Relaxed structures from a DFT study of As on Si's site next to interstitial Cl in Si (Fd-3m)

They can include metastable forms and reference structures, such as a clean host or a free molecule. Learned potentials proposed many of the starting structures, and made any amorphous part.

A periodic cell (AsClSi255, charge +2), relaxed in r2SCAN:
257
Lattice="-10.8885 10.8885 10.8885 10.8885 -10.8885 10.8885 10.8885 10.8885 -10.8885" pbc="T T T"
Si 10.884 10.886 -10.879
Si 9.522 9.524 -9.522
Si 8.167 10.888 -8.161
Si 9.518 6.8 -6.802
Si 6.809 9.529 -6.798
Si 12.241 9.526 -6.804
Si 6.807 14.967 -6.806
Si 10.884 5.449 -5.442
Si 8.172 8.17 -5.436
Si 13.604 8.165 -5.448
Si 5.45 10.892 -5.439
Si 5.446 16.327 -5.44
Si 9.527 4.088 -4.08
Si 6.811 6.809 -4.08
Si 12.246 6.813 -4.08
Si 4.087 9.534 -4.081
Si 9.535 9.531 -4.07
Si 6.81 12.253 -4.075
Si 4.101 4.16 -4.013
Si 13.6 5.387 -2.785
Si 5.44 2.732 -2.703
Si 8.169 5.449 -2.719
Si 2.712 5.49 -2.679
Si 5.445 8.17 -2.722
Si 10.9 8.181 -2.697
Si 2.724 10.893 -2.722
Si 8.173 10.892 -2.711
Si 5.441 13.612 -2.722
Si 2.722 16.332 -2.719
Si 15.007 6.702 -1.467
Si 9.524 1.365 -1.361
Si 6.811 4.094 -1.351
Si 12.249 4.078 -1.366
Si 17.705 4.061 -1.372
Si 9.531 6.813 -1.355
Si 1.367 9.536 -1.357
Si 6.806 9.531 -1.361
Si 4.082 12.253 -1.361
Si 1.359 14.972 -1.36
Si 6.795 14.977 -1.366
Si 4.073 17.695 -1.357
Si 4.085 1.367 -1.346
Si 20.408 1.353 -1.347
Si 1.37 4.084 -1.348
Si 4.089 6.832 -1.336
Si 1.35 20.411 -1.35
Si 13.631 8.017 -0.124
Si 5.443 0.002 0.008
Si 10.886 0.002 -0.003
Si 16.329 0.001 0.004
Si 2.724 2.723 0.012
Si 8.166 2.725 0.003
Si 13.605 2.718 -0.004
Si 19.056 2.714 0.009
Si 0.014 5.437 0.009
Si 5.443 5.449 0.008
Si 10.889 5.445 -0.003
Si 16.344 5.409 -0.016
Si 2.719 8.18 0.014
Si 8.16 8.167 0
Si 0.006 10.896 -0.001
Si 5.44 10.888 -0.003
Si 2.72 13.612 -0.001
Si 8.153 13.619 -0.001
Si 5.437 16.337 0.001
Si 2.715 19.054 0.006
Si 9.524 -1.354 1.358
Si 4.065 -1.347 1.362
Si 1.36 1.359 1.366
Si 6.804 1.367 1.364
Si 12.248 1.361 1.359
Si 17.693 1.356 1.366
Si -1.338 4.06 1.359
Si 4.084 4.087 1.368
Si 9.53 4.086 1.361
Si 14.976 4.069 1.356
Si 1.366 6.805 1.367
Si 6.804 6.81 1.367
Si 12.27 6.791 1.363
Si -1.344 9.518 1.351
Si 4.084 9.532 1.366
Si 9.506 9.537 1.368
Si 1.362 12.253 1.363
Si 6.795 12.253 1.355
Si 4.076 14.974 1.359
Si 1.351 17.691 1.363
Si 5.417 -2.697 2.725
Si 10.89 -2.712 2.715
Si 16.337 -2.716 2.724
Si 2.713 0.004 2.727
Si 8.166 0.005 2.72
Si 13.624 0.005 2.71
Si 0.009 2.712 2.73
Si 5.444 2.726 2.725
Si 10.887 2.722 2.718
Si 16.335 2.717 2.725
Si -2.684 5.406 2.727
Si 2.723 5.444 2.729
Si 8.167 5.448 2.719
Si 13.611 5.42 2.72
Si 0.004 8.163 2.726
Si 5.44 8.166 2.726
Si 10.879 8.168 2.697
Si -2.696 10.885 2.714
Si 2.718 10.885 2.719
Si 8.145 10.895 2.728
Si 0.001 13.616 2.721
Si 5.434 13.608 2.715
Si 2.716 16.333 2.72
Si -0.008 19.05 2.724
Si 9.519 -4.063 4.071
Si 14.974 -4.07 4.085
Si 6.8 -1.352 4.077
Si 12.272 -1.358 4.059
Si -1.361 1.359 4.088
Si 4.078 1.366 4.083
Si 9.529 1.364 4.078
Si 14.975 1.36 4.086
Si 1.358 4.086 4.087
Si 6.806 4.089 4.082
Si 12.246 4.074 4.087
Si -1.365 6.81 4.083
Si 4.082 6.804 4.089
Si 9.531 6.805 4.083
Si 14.962 6.783 4.078
Si 1.362 9.525 4.085
Si 6.796 9.526 4.089
Si 4.08 12.238 4.073
Si -1.351 12.251 4.084
Si 9.472 12.272 4.103
Si -4.089 14.959 4.088
Si 1.358 14.976 4.085
Si 6.788 14.974 4.07
Si 4.073 17.697 4.078
Si 12.145 9.473 4.205
Si 16.332 -5.433 5.441
Si 8.17 -2.71 5.429
Si 13.616 -2.71 5.444
Si -0.001 -0.001 5.449
Si 5.443 0.007 5.438
Si 10.926 0.009 5.405
Si -2.721 2.721 5.449
Si 2.719 2.725 5.447
Si 8.168 2.729 5.437
Si 13.613 2.72 5.445
Si -0.005 5.447 5.45
Si 5.443 5.443 5.447
Si 10.889 5.442 5.442
Si 2.72 8.163 5.448
Si 8.162 8.166 5.443
Si 0.001 10.886 5.444
Si 5.434 10.884 5.447
Si -2.716 13.609 5.441
Si 2.715 13.589 5.422
Si 5.432 16.323 5.425
Si 10.865 -5.4 5.474
Si -2.731 8.172 5.452
Si -5.427 10.851 5.503
Si 10.812 10.917 5.506
Si 8.129 13.626 5.466
Si 9.586 -1.363 6.743
Si 9.519 -6.802 6.809
Si 6.821 -4.107 6.764
Si 12.257 -4.058 6.816
Si 4.089 -1.367 6.791
Si 1.362 1.361 6.807
Si 6.809 1.365 6.792
Si 12.253 1.362 6.804
Si -1.363 4.084 6.808
Si 4.08 4.082 6.807
Si 9.525 4.084 6.806
Si 14.968 4.082 6.806
Si -4.089 6.806 6.807
Si 1.357 6.805 6.808
Si 6.803 6.802 6.807
Si 12.242 6.798 6.813
Si -6.825 9.522 6.841
Si -1.364 9.533 6.804
Si 4.078 9.523 6.809
Si 9.481 9.522 6.846
Si 1.36 12.247 6.805
Si 6.784 12.244 6.816
Si -4.078 12.272 6.818
Si 4.083 14.936 6.767
Si 5.465 -2.753 8.108
Si 8.259 0.017 8.067
Si 10.867 -8.148 8.195
Si 8.165 -5.445 8.165
Si 10.898 -2.706 8.166
Si 2.733 -0.005 8.156
Si 0.001 2.72 8.168
Si 5.444 2.719 8.167
Si 10.892 2.728 8.164
Si -2.724 5.445 8.167
Si 2.72 5.443 8.169
Si 8.164 5.443 8.167
Si -5.439 8.162 8.181
Si -0.004 8.17 8.165
Si 5.442 8.163 8.168
Si 10.883 8.168 8.171
Si -8.175 10.896 8.194
Si -2.725 10.886 8.17
Si 2.718 10.886 8.166
Si 8.138 10.894 8.191
Si -0.004 13.607 8.164
Si 5.431 13.603 8.167
Si 6.978 -1.434 9.346
Si 9.56 -4.105 9.513
Si 4.101 1.329 9.524
Si -1.351 1.367 9.542
Si 9.534 1.361 9.522
Si 1.356 4.083 9.529
Si 6.799 4.08 9.528
Si -1.367 6.815 9.522
Si 4.079 6.803 9.529
Si 9.522 6.802 9.53
Si -4.086 9.534 9.534
Si 1.357 9.529 9.526
Si 6.791 9.522 9.541
Si 4.076 12.245 9.53
Si 1.396 -1.344 9.554
Si 5.667 -0.081 10.657
Si 8.213 -2.746 10.865
Si 0.004 0.01 10.937
Si 2.707 2.716 10.904
Si 8.156 2.717 10.886
Si 5.445 5.443 10.89
Si 10.882 5.441 10.887
Si -0.008 5.457 10.884
Si -2.726 8.173 10.89
Si 2.723 8.17 10.886
Si 8.163 8.165 10.891
Si 4.553 -1.839 11.805
Si 6.874 -4.152 12.217
Si 6.807 1.295 12.223
Si 4.052 4.097 12.248
Si 9.521 4.076 12.249
Si -1.465 4.189 12.231
Si -4.127 6.848 12.244
Si 1.354 6.816 12.242
Si 4.087 9.528 12.246
Si 1.128 1.597 12.305
Si 6.801 6.805 12.252
Cl 3.48 -0.081 12.427
Si 5.543 -2.83 13.64
Si 5.448 2.73 13.563
Si 8.157 5.437 13.605
Si -2.788 5.509 13.616
Si 2.713 5.468 13.618
Si -0.184 2.897 13.671
Si 2.201 0.415 14.054
Si 6.814 -1.345 14.95
Si 1.321 4.149 14.985
As 4.036 1.494 15.146
Si 2.74 -2.735 16.353
Si 2.631 2.875 16.486
Si 1.331 1.363 17.741

A periodic cell (AsClSi255, charge +2), relaxed in HSE06:
257
Lattice="-10.8781 10.8781 10.8781 10.8781 -10.8781 10.8781 10.8781 10.8781 -10.8781" pbc="T T T"
Si 10.879 10.873 -10.873
Si 9.517 9.516 -9.515
Si 8.161 10.874 -8.153
Si 6.801 9.518 -6.794
Si 6.796 14.954 -6.798
Si 8.16 8.156 -5.438
Si 13.588 8.153 -5.449
Si 5.443 10.878 -5.437
Si 10.878 10.875 -5.435
Si 9.518 4.079 -4.08
Si 6.803 6.795 -4.081
Si 12.232 6.793 -4.091
Si 4.085 9.52 -4.078
Si 9.52 9.518 -4.076
Si 6.8 12.239 -4.077
Si 4.082 4.12 -4.04
Si 13.577 5.337 -2.824
Si 5.437 2.723 -2.714
Si 8.16 5.438 -2.719
Si 2.716 5.464 -2.695
Si 5.442 8.157 -2.722
Si 10.879 8.156 -2.717
Si 2.725 10.88 -2.722
Si 8.16 10.877 -2.717
Si 5.436 13.6 -2.724
Si 15.015 6.617 -1.533
Si 4.081 1.364 -1.354
Si 17.697 4.044 -1.373
Si 1.366 4.082 -1.351
Si 6.802 4.082 -1.358
Si 12.236 4.067 -1.367
Si 9.519 6.801 -1.357
Si 1.371 9.521 -1.36
Si 6.8 9.517 -1.362
Si 4.08 12.239 -1.362
Si 1.361 14.959 -1.361
Si 6.79 14.96 -1.366
Si 4.074 17.677 -1.359
Si 1.355 20.393 -1.354
Si 4.086 6.809 -1.348
Si 13.651 7.928 -0.233
Si 5.44 0.005 0.002
Si 16.306 -0.001 0.013
Si 2.723 2.72 0.006
Si 8.165 2.725 -0.002
Si 13.59 2.71 -0.003
Si 19.045 2.701 0.006
Si 0.012 5.433 0.009
Si 5.442 5.44 0.003
Si 10.891 5.45 -0.006
Si 16.334 5.387 -0.021
Si 2.722 8.159 0.004
Si 8.158 8.16 0
Si 0.014 10.881 -0.005
Si 5.438 10.874 -0.004
Si 2.721 13.598 -0.005
Si 8.145 13.602 -0.003
Si 5.433 16.32 -0.002
Si 2.716 19.036 0.001
Si 9.517 -1.356 1.356
Si 14.954 -1.362 1.365
Si 4.065 -1.345 1.356
Si 1.361 1.358 1.359
Si 6.803 1.367 1.358
Si 12.234 1.357 1.362
Si 17.678 1.351 1.365
Si -1.338 4.054 1.356
Si 4.083 4.081 1.362
Si 9.528 4.087 1.357
Si 14.962 4.059 1.354
Si 1.368 6.795 1.363
Si 6.802 6.8 1.362
Si 12.284 6.803 1.351
Si -1.333 9.511 1.353
Si 4.083 9.51 1.357
Si 9.505 9.53 1.365
Si 1.366 12.238 1.359
Si 6.791 12.238 1.354
Si -1.358 14.956 1.363
Si 4.075 14.958 1.356
Si 1.355 17.676 1.359
Si 5.413 -2.695 2.718
Si 10.881 -2.712 2.712
Si 16.318 -2.717 2.723
Si 2.714 0.006 2.72
Si 8.16 0.005 2.714
Si 13.602 0.002 2.716
Si 0.011 2.707 2.726
Si 5.445 2.725 2.718
Si 10.877 2.721 2.717
Si 16.322 2.711 2.722
Si -2.682 5.396 2.726
Si 2.724 5.435 2.724
Si 8.17 5.448 2.717
Si 13.603 5.418 2.711
Si 0.01 8.149 2.725
Si 5.438 8.152 2.722
Si 10.902 8.192 2.702
Si -2.685 10.859 2.726
Si 2.719 10.861 2.707
Si 8.143 10.885 2.726
Si 0.004 13.597 2.714
Si 5.431 13.594 2.711
Si 2.715 16.315 2.714
Si -0.003 19.034 2.718
Si 14.96 -4.073 4.084
Si 1.355 -1.357 4.076
Si 6.797 -1.353 4.068
Si 12.25 -1.361 4.067
Si -1.359 1.359 4.084
Si 4.079 1.365 4.074
Si 9.517 1.361 4.076
Si 14.96 1.356 4.081
Si 1.361 4.078 4.082
Si 6.805 4.086 4.076
Si 12.236 4.074 4.08
Si -1.357 6.795 4.079
Si 4.08 6.792 4.086
Si 9.541 6.811 4.066
Si 14.93 6.79 4.08
Si -4.06 9.538 4.095
Si 1.364 9.512 4.081
Si 6.794 9.513 4.081
Si -1.347 12.245 4.085
Si 4.081 12.212 4.055
Si 9.461 12.26 4.109
Si -4.073 14.95 4.075
Si 1.36 14.955 4.074
Si 6.783 14.962 4.068
Si -1.363 17.675 4.076
Si 4.071 17.679 4.07
Si 12.113 9.535 4.227
Si 8.167 -2.711 5.416
Si 13.602 -2.713 5.441
Si 5.44 0.004 5.427
Si 10.902 0.007 5.414
Si -2.719 2.719 5.443
Si 2.721 2.716 5.44
Si 8.16 2.727 5.436
Si 13.602 2.72 5.436
Si -5.441 5.444 5.441
Si 0.001 5.435 5.443
Si 5.441 5.431 5.446
Si 10.883 5.443 5.433
Si -2.713 8.153 5.448
Si 2.72 8.15 5.443
Si 8.161 8.156 5.432
Si 0.003 10.87 5.439
Si 5.432 10.87 5.437
Si -2.72 13.593 5.439
Si 2.713 13.556 5.397
Si -0.007 16.313 5.431
Si 5.426 16.31 5.421
Si 10.863 -5.406 5.461
Si -5.446 10.871 5.464
Si 10.773 10.914 5.541
Si 8.117 13.614 5.463
Si 4.083 14.893 6.735
Si 9.516 -6.799 6.8
Si 6.827 -4.101 6.756
Si 12.244 -4.064 6.808
Si 4.085 -1.368 6.775
Si 9.559 -1.369 6.755
Si 1.36 1.361 6.801
Si 6.794 1.361 6.788
Si 12.245 1.36 6.795
Si -1.36 4.079 6.801
Si 4.072 4.072 6.807
Si 9.52 4.083 6.795
Si 14.953 4.081 6.797
Si -4.083 6.801 6.802
Si 1.357 6.794 6.803
Si 6.8 6.796 6.795
Si 12.233 6.801 6.8
Si -6.803 9.52 6.824
Si -1.358 9.52 6.802
Si 4.076 9.513 6.799
Si -4.077 12.242 6.806
Si 1.359 12.232 6.795
Si 6.778 12.228 6.809
Si 9.455 9.51 6.856
Si 5.449 -2.758 8.095
Si 2.716 -0.031 8.145
Si 8.228 0.02 8.083
Si 10.887 2.727 8.149
Si 10.867 -8.146 8.181
Si 8.16 -5.446 8.156
Si 10.889 -2.709 8.159
Si -0.001 2.715 8.163
Si 5.443 2.715 8.173
Si -2.72 5.438 8.159
Si 2.717 5.434 8.167
Si 8.16 5.44 8.155
Si 13.596 5.443 8.157
Si -5.437 8.156 8.169
Si 0 8.158 8.159
Si 5.44 8.157 8.155
Si 10.872 8.159 8.164
Si -8.165 10.884 8.174
Si -2.721 10.876 8.161
Si 2.716 10.872 8.157
Si 8.119 10.88 8.195
Si -0.006 13.589 8.154
Si 5.424 13.583 8.158
Si 6.949 -1.447 9.367
Si 9.544 -4.099 9.502
Si 1.375 -1.372 9.528
Si -1.359 1.36 9.523
Si 4.031 1.363 9.512
Si 9.537 1.357 9.509
Si 1.357 4.069 9.525
Si 6.794 4.088 9.521
Si -1.363 6.803 9.514
Si 4.077 6.801 9.514
Si 9.514 6.796 9.523
Si -4.079 9.522 9.521
Si 1.358 9.518 9.518
Si 6.776 9.512 9.54
Si -1.361 12.236 9.518
Si 4.071 12.229 9.522
Si 9.518 12.226 9.526
As 5.611 -0.045 10.746
Si 8.203 -2.747 10.878
Si -0.003 0.018 10.913
Si 2.692 2.721 10.946
Si 8.17 2.726 10.855
Si -0.007 5.446 10.879
Si 10.877 5.437 10.875
Si 5.438 5.451 10.877
Si -2.722 8.163 10.878
Si 2.721 8.161 10.875
Si 8.156 8.159 10.882
Si -0.001 10.878 10.876
Si 4.519 -1.875 11.826
Si 6.856 -4.152 12.211
Si 4.07 4.108 12.241
Si -1.462 4.176 12.221
Si -4.12 6.839 12.23
Si 1.357 6.806 12.231
Si 6.797 6.802 12.242
Cl 2.895 -0.588 12.305
Si 6.855 1.377 12.274
Si 1.127 1.584 12.32
Si 5.417 2.73 13.582
Si 8.155 5.438 13.593
Si -2.784 5.501 13.601
Si 2.708 5.457 13.608
Si 5.559 -2.823 13.658
Si -0.184 2.895 13.67
Si 2.272 0.47 14.074
Si -1.361 6.81 14.943
Si 1.336 4.126 14.981
Si 4.108 1.46 15.066
Si 2.72 -2.699 16.334
Si 5.438 5.437 16.313
Si 2.687 2.79 16.386
Si 1.343 1.372 17.711

A periodic cell (AsClSi255), relaxed in r2SCAN:
257
Lattice="-10.8885 10.8885 10.8885 10.8885 -10.8885 10.8885 10.8885 10.8885 -10.8885" pbc="T T T"
Si 9.528 9.527 -9.525
Si 10.892 8.17 -8.167
Si 8.17 10.888 -8.162
Si 9.532 6.811 -6.807
Si 6.811 9.528 -6.801
Si 5.446 5.446 -5.438
Si 10.891 5.448 -5.45
Si 8.175 8.17 -5.439
Si 5.448 10.892 -5.445
Si 4.081 4.112 -4.058
Si 9.537 4.09 -4.08
Si 6.813 6.808 -4.085
Si 12.25 6.807 -4.089
Si 4.09 9.532 -4.083
Si 9.536 9.53 -4.075
Si 6.806 12.254 -4.084
Si 13.603 5.361 -2.812
Si 5.446 2.735 -2.719
Si 8.173 5.45 -2.72
Si 2.728 5.466 -2.703
Si 5.45 8.169 -2.723
Si 10.903 8.175 -2.708
Si 2.728 10.894 -2.726
Si 8.167 10.895 -2.721
Si 5.438 13.62 -2.734
Si 15.022 6.659 -1.512
Si 4.091 1.371 -1.359
Si 9.534 1.364 -1.357
Si 14.967 1.358 -1.357
Si 20.41 1.351 -1.353
Si 1.373 4.092 -1.353
Si 6.813 4.087 -1.359
Si 12.252 4.082 -1.366
Si 17.714 4.055 -1.376
Si 4.09 6.817 -1.352
Si 9.534 6.814 -1.358
Si 1.37 9.534 -1.362
Si 6.811 9.529 -1.363
Si 4.087 12.255 -1.365
Si 6.796 14.975 -1.373
Si 13.682 7.977 -0.186
Si 0.001 -0.003 0.002
Si 5.448 0.01 0
Si 10.893 0.003 0.001
Si 16.314 0 0.022
Si 2.73 2.726 0.003
Si 8.177 2.732 0.002
Si 13.609 2.722 -0.001
Si 19.062 2.707 0.006
Si 0.016 5.442 0.005
Si 5.45 5.448 0.001
Si 16.356 5.406 -0.025
Si 10.904 5.462 0.001
Si 2.727 8.171 0.002
Si 8.172 8.174 0.003
Si 0.01 10.894 -0.006
Si 5.447 10.89 -0.005
Si 2.724 13.616 -0.007
Si 8.153 13.615 -0.015
Si -0.001 16.331 0
Si 12.292 6.823 1.349
Si 9.529 -1.356 1.358
Si 14.964 -1.364 1.371
Si 4.07 -1.342 1.356
Si 1.368 1.359 1.358
Si 6.812 1.37 1.36
Si 12.25 1.364 1.364
Si 17.693 1.358 1.369
Si -1.331 4.056 1.356
Si 4.09 4.087 1.363
Si 9.538 4.097 1.36
Si 14.981 4.077 1.355
Si 1.37 6.806 1.364
Si 6.811 6.809 1.36
Si -1.342 9.521 1.35
Si 4.089 9.525 1.356
Si 9.529 9.54 1.366
Si 1.367 12.253 1.357
Si 6.806 12.251 1.355
Si -1.36 14.968 1.36
Si 4.083 14.977 1.353
Si 1.36 17.696 1.359
Si 5.42 -2.692 2.72
Si 16.336 -2.721 2.727
Si 2.72 0.009 2.723
Si 8.17 0.008 2.718
Si 13.614 0.004 2.721
Si 0.017 2.709 2.726
Si 5.45 2.727 2.723
Si 10.89 2.73 2.721
Si 16.337 2.722 2.725
Si -2.676 5.401 2.721
Si 2.728 5.444 2.726
Si 13.618 5.44 2.712
Si 8.173 5.455 2.724
Si 0.009 8.164 2.724
Si 5.447 8.165 2.723
Si 10.916 8.2 2.718
Si -2.694 10.884 2.716
Si 2.724 10.878 2.709
Si 8.165 10.9 2.73
Si 0.005 13.613 2.717
Si 5.443 13.61 2.71
Si -2.715 16.338 2.72
Si 2.722 16.335 2.716
Si 4.078 -4.077 4.076
Si 14.978 -4.08 4.089
Si 1.361 -1.355 4.083
Si 12.263 -1.362 4.071
Si 6.805 -1.35 4.076
Si -1.359 1.363 4.087
Si 4.085 1.367 4.082
Si 9.53 1.368 4.081
Si 14.973 1.363 4.084
Si -4.083 4.089 4.084
Si 1.366 4.083 4.086
Si 6.81 4.09 4.082
Si 12.252 4.089 4.08
Si -1.354 6.802 4.081
Si 4.088 6.803 4.087
Si 9.546 6.822 4.067
Si 1.367 9.526 4.084
Si 6.807 9.526 4.083
Si 4.089 12.229 4.06
Si -1.348 12.252 4.083
Si 9.501 12.272 4.107
Si -4.064 14.981 4.093
Si 1.364 14.972 4.078
Si 6.796 14.977 4.071
Si 12.105 9.57 4.218
Si 2.721 -2.719 5.44
Si 8.176 -2.714 5.423
Si 13.618 -2.717 5.445
Si 0.002 0.002 5.449
Si 5.448 0.007 5.441
Si 10.915 0.007 5.419
Si -2.722 2.727 5.447
Si 2.723 2.72 5.449
Si 8.167 2.73 5.444
Si 13.613 2.729 5.439
Si 0.004 5.443 5.448
Si 10.893 5.458 5.436
Si -2.721 8.166 5.443
Si 2.725 8.162 5.447
Si 8.158 8.156 5.443
Si 0.006 10.886 5.443
Si 5.443 10.881 5.442
Si -2.706 13.614 5.444
Si 2.721 13.576 5.406
Si 5.439 16.327 5.426
Si 10.881 -5.41 5.458
Si 5.439 5.434 5.452
Si -5.388 10.869 5.48
Si 8.142 13.624 5.457
Si 10.759 10.896 5.571
Si 4.088 14.919 6.748
Si 9.533 -6.804 6.806
Si 6.828 -4.099 6.769
Si 12.261 -4.07 6.813
Si 4.093 -1.364 6.796
Si 9.57 -1.363 6.761
Si 1.365 1.359 6.811
Si 6.806 1.367 6.805
Si 12.257 1.366 6.8
Si -1.357 4.083 6.81
Si 4.08 4.074 6.817
Si 9.532 4.092 6.801
Si 14.967 4.095 6.797
Si -4.087 6.812 6.802
Si 1.363 6.802 6.81
Si 6.8 6.796 6.803
Si 12.252 6.829 6.789
Si -1.359 9.531 6.801
Si 4.084 9.523 6.808
Si 1.365 12.247 6.803
Si 6.793 12.243 6.811
Si -4.062 12.269 6.819
Si 9.429 9.509 6.884
Si 5.472 -2.746 8.118
Si 8.231 0.006 8.098
Si 10.882 -8.153 8.197
Si 8.174 -5.448 8.16
Si 10.903 -2.713 8.162
Si 2.731 -0.011 8.164
Si 0.003 2.718 8.175
Si 5.433 2.709 8.188
Si 10.895 2.731 8.16
Si -2.723 5.449 8.163
Si 2.716 5.435 8.178
Si 8.165 5.443 8.168
Si 13.605 5.461 8.155
Si -5.443 8.179 8.161
Si 0 8.171 8.162
Si 5.442 8.159 8.171
Si 10.877 8.167 8.169
Si -8.175 10.906 8.182
Si -2.714 10.892 8.172
Si 2.723 10.886 8.166
Si 8.11 10.888 8.218
Si 0.003 13.609 8.166
Si 5.437 13.599 8.161
Si 6.917 -1.396 9.416
Si 9.555 -4.097 9.513
Si 1.401 -1.37 9.547
Si -1.353 1.353 9.533
Si 9.538 1.362 9.517
Si 1.365 4.067 9.547
Si 6.801 4.08 9.53
Si 12.253 4.092 9.521
Si -6.81 6.815 9.518
Si -1.362 6.814 9.521
Si 4.08 6.797 9.532
Si 9.526 6.802 9.532
Si -4.083 9.537 9.525
Si 1.362 9.528 9.527
Si 12.244 9.525 9.526
Si 4.077 1.329 9.555
Si 6.771 9.522 9.562
Si 5.593 -0.039 10.752
Si 8.204 -2.738 10.867
Si 0.013 0.012 10.912
Si 2.704 2.699 10.937
Si 8.168 2.72 10.883
Si 5.444 5.438 10.898
Si -5.449 5.454 10.879
Si -0.01 5.45 10.884
Si -8.169 8.17 10.885
Si -2.724 8.175 10.885
Si 2.722 8.165 10.888
Si 8.164 8.165 10.894
Si 4.488 -1.772 11.834
Si 6.883 -4.157 12.218
Si 6.823 1.326 12.236
Si -1.472 4.179 12.223
Si 1.357 6.805 12.243
Si -4.125 6.85 12.24
Si 1.167 1.537 12.293
Si 4.068 4.086 12.264
Si 6.804 6.804 12.254
Cl 2.965 -0.622 12.647
Si 5.552 -2.826 13.603
Si 5.498 2.75 13.581
Si -0.16 2.878 13.629
Si -2.786 5.507 13.606
Si 2.713 5.459 13.625
Si 0.004 8.17 13.602
Si 1.822 0.873 14.483
Si 6.823 -1.363 14.946
Si 4.07 -4.066 14.954
Si 1.324 4.121 14.973
Si -1.366 6.816 14.957
As 4.119 1.44 15.051
Si 5.436 -5.426 16.325
Si 2.711 -2.675 16.312
Si 2.642 2.776 16.387
Si 4.071 -1.343 17.699
Si 1.325 1.36 17.728
